Relaxed structures: P6/mmm YSi2(10-11) on Cmc21 Ag5SbS4(010)

6 cells of YSi2(10-11) on 2 of Ag5SbS4(010), with [4-51-3] along [10-1]; the film is strained by +2.6% and +0.5% in the plane and −1.1% along its normal. The learned potential PET-MAD placed the film on the substrate, for up to three pairs of terminations. DFT then relaxed up to 6 Å on each side of the interface, with the rest of the substrate held and the rest of the film rigid, and the same atoms of each slab alone.

The interface (80 Ag, 64 S, 16 Sb, 60 Si and 30 Y atoms), relaxed in r2SCAN+rVV10:
250
Lattice="7.7867 8.5809 0 -7.7867 8.5809 0 0 0 50.4" pbc="T T F"
S -1.83 5.189 6.688
S 1.813 5.192 6.676
S -1.83 13.77 6.688
S 1.813 13.773 6.676
Sb -0.007 3.807 7.422
Sb -0.007 12.388 7.422
Ag -3.912 4.402 7.883
Ag 3.875 4.402 7.883
Ag -6.365 7.134 8.121
Ag -1.426 7.132 8.124
Ag 1.422 7.134 8.121
Ag 6.361 7.132 8.124
S -0.002 0.292 9.325
S -3.897 7.453 9.269
S 3.89 7.453 9.269
S -0.001 8.872 9.325
Ag -5.398 9.785 9.261
Ag -2.395 9.774 9.26
Ag 2.388 9.785 9.261
Ag 5.392 9.774 9.26
S -0.003 4.599 9.827
S -0.003 13.18 9.827
S -3.892 11.642 9.965
S 3.894 11.642 9.965
Ag 2.436 5.645 10.365
Ag -2.439 5.655 10.373
Ag -2.439 14.236 10.373
Ag 2.436 14.226 10.365
Ag -1.42 3.009 11.226
Ag 1.413 3.012 11.233
Ag -1.42 11.589 11.226
Ag 1.413 11.593 11.233
Ag -3.895 8.3 11.628
Ag 3.892 8.3 11.628
Sb -0.001 7.984 11.71
Sb -0.001 16.565 11.71
S -5.981 9.448 12.511
S -1.805 9.447 12.511
S 1.805 9.447 12.511
S 5.981 9.447 12.511
S -2.088 5.157 12.906
S 2.088 5.157 12.906
S -2.088 13.738 12.906
S 2.088 13.738 12.906
Sb -3.893 12.264 13.678
Sb 3.893 12.264 13.678
Ag 0 4.242 14.005
Ag 0 12.823 14.005
Ag -5.313 7.235 14.266
Ag -2.474 7.235 14.266
Ag 2.474 7.235 14.266
Ag 5.313 7.235 14.266
Ag -6.303 9.977 15.024
Ag -1.484 9.977 15.024
Ag 1.484 9.977 15.024
Ag 6.303 9.977 15.024
S 0 7.349 15.396
S 0 15.93 15.396
S -3.893 8.893 15.599
S 3.893 8.893 15.599
S -3.893 4.603 15.977
S 3.893 4.603 15.977
S 0 3.059 16.18
S 0 11.64 16.18
Ag -1.484 5.687 16.552
Ag 1.484 5.687 16.552
Ag -1.484 14.268 16.552
Ag 1.484 14.268 16.552
Ag -2.474 2.945 17.31
Ag 2.474 2.945 17.31
Ag -2.474 11.526 17.31
Ag 2.474 11.526 17.31
Ag 0 8.533 17.571
Ag 0 17.114 17.571
Sb -3.893 7.974 17.898
Sb 3.893 7.973 17.898
S -5.699 9.447 18.67
S -2.088 9.448 18.67
S 2.088 9.447 18.67
S 5.699 9.447 18.67
S -1.805 5.157 19.065
S 1.805 5.157 19.065
S -1.805 13.738 19.065
S 1.805 13.738 19.065
Sb 0 3.683 19.837
Sb 0 12.264 19.837
Ag -3.893 12.823 20.164
Ag 3.893 12.823 20.164
Ag -6.367 7.235 20.425
Ag -1.42 7.235 20.425
Ag 1.42 7.235 20.425
Ag 6.367 7.235 20.425
Ag -5.377 9.977 21.183
Ag -2.409 9.977 21.183
Ag 2.409 9.977 21.183
Ag 5.377 9.977 21.183
S -3.893 7.349 21.556
S 3.893 7.349 21.556
S 0 0.312 21.758
S 0 8.893 21.758
S 0 4.603 22.137
S 0 13.184 22.137
S -3.893 11.64 22.339
S 3.893 11.64 22.339
Ag -2.409 5.687 22.711
Ag 2.409 5.687 22.711
Ag -2.409 14.268 22.711
Ag 2.409 14.268 22.711
Ag -1.42 2.945 23.47
Ag 1.42 2.945 23.47
Ag -1.42 11.526 23.47
Ag 1.42 11.526 23.47
Ag -3.893 8.533 23.73
Ag 3.893 8.533 23.73
Sb 0 7.973 24.057
Sb 0 16.555 24.057
S -5.981 9.448 24.829
S -1.805 9.447 24.829
S 1.805 9.447 24.829
S 5.981 9.447 24.829
S -2.088 5.157 25.224
S 2.088 5.157 25.224
S -2.088 13.738 25.224
S 2.088 13.738 25.224
Sb 3.879 12.174 25.839
Sb -3.886 12.22 25.956
Ag -0.021 12.668 26.013
Ag -0.004 4.143 26.233
Ag -2.563 7.331 26.393
Ag 5.055 7.297 26.354
Ag -5.432 7.182 26.623
Ag 2.279 7.119 26.821
Ag 1.5 1.774 27.102
Ag -1.777 10.348 27.278
Ag 2.005 10.07 27.37
Ag 6.301 9.63 27.605
S -0.119 7.205 27.696
S -3.986 8.911 27.817
S 0.101 15.866 27.962
S 3.936 8.6 28.206
S 0.2 11.674 28.245
S 3.855 12.837 28.231
S -3.619 12.718 28.368
S -0.062 3.081 28.55
Ag -1.669 14.278 28.514
Ag -1.731 5.55 28.593
Ag -0.059 9.244 29.132
Ag -7.122 9.275 29.531
Ag 1.936 4.446 29.645
Sb -3.793 7.248 29.649
Ag -2.461 3.027 29.862
Ag 1.185 15.057 30.032
Ag -1.454 11.871 30.129
Ag 0.437 6.7 30.194
Sb 3.319 6.949 30.199
Ag 2.605 12.506 30.478
S -2.057 8.711 30.727
S 1.72 10.08 30.725
S 6.567 8.543 31.221
S -5.204 9.995 31.183
Si 1.911 3.322 31.899
Si 5.892 10.45 31.933
Si -1.447 7.061 32.103
Si 2.331 8.543 32.163
Si 2.086 14.249 32.224
Si -1.837 12.801 32.324
Y -2.89 4.351 32.891
Y 4.975 7.027 32.907
Y -6.785 8.448 32.869
Y -2.979 9.954 32.916
Y 0.889 11.357 32.929
Y 1.087 5.783 32.966
Si -0.052 2.758 33.242
Si -3.923 7.004 33.167
Si -0.103 14.121 33.23
Si 3.756 4.155 33.268
Si 0.003 8.508 33.334
Si 3.996 9.866 33.322
Si -0.692 4.261 34.925
Si -4.633 8.448 34.933
Si 3.213 11.381 34.919
Si 3.219 5.616 35.013
Si -0.678 15.579 34.973
Si -0.745 9.902 35.052
Y -1.819 7.04 35.428
Y 2.092 14.167 35.427
Y 2.039 2.701 35.482
Y 2.079 8.43 35.468
Y 5.972 9.852 35.491
Y -1.829 12.684 35.468
Si -2.867 4.108 35.847
Si 1.02 5.534 35.885
Si 4.922 6.966 35.879
Si -6.806 8.399 35.863
Si -2.954 9.812 35.875
Si 1.02 11.259 35.857
Si 0.301 1.229 37.607
Si -3.592 5.519 37.607
Si 0.301 6.95 37.607
Si 4.195 8.38 37.607
Si -3.592 11.24 37.607
Si 0.301 12.67 37.607
Y -0.807 4.093 38.037
Y 3.086 5.523 38.037
Y -4.701 8.383 38.037
Y -0.807 9.813 38.037
Y 3.086 11.243 38.037
Y -0.807 15.534 38.037
Si 1.978 2.669 38.467
Si -1.915 6.96 38.467
Si 1.978 8.39 38.467
Si 5.871 9.82 38.467
Si -1.915 12.681 38.467
Si 1.978 14.111 38.467
Si 1.362 4.16 40.196
Si -2.531 8.451 40.196
Si 1.362 9.881 40.196
Si 5.255 11.311 40.196
Si -2.531 14.171 40.196
Si 1.362 15.601 40.196
Y 0.269 1.283 40.618
Y -3.625 5.574 40.618
Y 0.269 7.004 40.618
Y 4.162 8.434 40.618
Y -3.625 11.294 40.618
Y 0.269 12.724 40.618
Si -0.868 4.186 41.031
Si 3.025 5.616 41.031
Si -4.761 8.476 41.031
Si -0.868 9.906 41.031
Si 3.025 11.336 41.031
Si -0.868 15.627 41.031
Si -1.39 5.499 42.954
Si 2.503 6.929 42.954
Si 6.396 8.359 42.954
Si -5.284 9.789 42.954
Si -1.39 11.22 42.954
Si 2.503 12.65 42.954
Y 1.372 4.082 43.089
Y -2.521 8.372 43.089
Y 1.372 9.802 43.089
Y 5.265 11.233 43.089
Y -2.521 14.093 43.089
Y 1.372 15.523 43.089
Si 0.247 1.32 43.771
Si -3.646 5.61 43.771
Si 0.247 7.04 43.771
Si 4.141 8.47 43.771
Si -3.646 11.331 43.771
Si 0.247 12.761 43.771

The strained slab of P6/mmm YSi2(10-11) alone (60 Si and 30 Y atoms), relaxed in r2SCAN+rVV10:
90
Lattice="7.7867 8.5809 0 -7.7867 8.5809 0 0 0 25.6" pbc="T T F"
Si 2.23 2.81 7.089
Si -1.663 7.101 7.089
Si 2.23 8.531 7.089
Si 6.123 9.961 7.089
Si -1.663 12.822 7.089
Si 2.23 14.252 7.089
Y -2.817 4.341 7.714
Y 1.076 5.771 7.714
Y 4.97 7.202 7.714
Y -6.71 8.632 7.714
Y -2.817 10.062 7.714
Y 1.076 11.492 7.714
Si -0.055 2.985 7.772
Si 3.839 4.415 7.772
Si -3.948 7.276 7.772
Si -0.055 8.706 7.772
Si 3.839 10.136 7.772
Si -0.055 14.426 7.772
Si -0.586 4.218 9.769
Si 3.308 5.648 9.769
Si -4.479 8.509 9.769
Si -0.586 9.939 9.769
Si 3.308 11.369 9.769
Si -0.586 15.659 9.769
Y 2.169 2.841 10.193
Y -1.725 7.131 10.193
Y 2.169 8.561 10.193
Y 6.062 9.991 10.193
Y -1.725 12.852 10.193
Y 2.169 14.282 10.193
Si -2.831 4.297 10.577
Si 1.062 5.727 10.577
Si 4.955 7.157 10.577
Si -6.725 8.587 10.577
Si -2.831 10.017 10.577
Si 1.062 11.447 10.577
Si 0.38 1.384 12.36
Si -3.513 5.675 12.36
Si 0.38 7.105 12.36
Si 4.273 8.535 12.36
Si -3.513 11.396 12.36
Si 0.38 12.826 12.36
Y -0.729 4.248 12.791
Y 3.165 5.678 12.791
Y -4.622 8.538 12.791
Y -0.729 9.969 12.791
Y 3.165 11.399 12.791
Y -0.729 15.689 12.791
Si 2.056 2.825 13.22
Si -1.837 7.115 13.22
Si 2.056 8.546 13.22
Si 5.95 9.976 13.22
Si -1.837 12.836 13.22
Si 2.056 14.266 13.22
Si -2.453 2.885 14.949
Si 1.44 4.316 14.949
Si -6.346 7.176 14.949
Si -2.453 8.606 14.949
Si 1.44 10.036 14.949
Si -2.453 14.327 14.949
Y 0.347 1.438 15.371
Y -3.546 5.729 15.371
Y 0.347 7.159 15.371
Y 4.24 8.589 15.371
Y -3.546 11.45 15.371
Y 0.347 12.88 15.371
Si -0.789 4.341 15.785
Si 3.104 5.771 15.785
Si -4.683 8.631 15.785
Si -0.789 10.062 15.785
Si 3.104 11.492 15.785
Si -0.789 15.782 15.785
Si -1.312 5.654 17.707
Si 2.582 7.084 17.707
Si 6.475 8.515 17.707
Si -5.205 9.945 17.707
Si -1.312 11.375 17.707
Si 2.582 12.805 17.707
Y -2.443 2.807 17.843
Y 1.451 4.237 17.843
Y -6.336 7.098 17.843
Y -2.443 8.528 17.843
Y 1.451 9.958 17.843
Y -2.443 14.248 17.843
Si 0.326 1.475 18.525
Si -3.567 5.766 18.525
Si 0.326 7.196 18.525
Si 4.219 8.626 18.525
Si -3.568 11.486 18.525
Si 0.326 12.916 18.525
